Relaxed crystal structures

GaAl3Sb4 (R3m), relaxed in r2SCAN+rVV10:
{"group": "R3m", "cell": {"a": 4.344, "c": 42.596}, "sites": [["Ga", "3a", 0, 0, 0], ["Al", "3a", 0, 0, 0.2501], ["Al", "3a", 0, 0, 0.4999], ["Al", "3a", 0, 0, 0.7496], ["Sb", "3a", 0, 0, 0.0622], ["Sb", "3a", 0, 0, 0.3127], ["Sb", "3a", 0, 0, 0.5625], ["Sb", "3a", 0, 0, 0.8123]]}
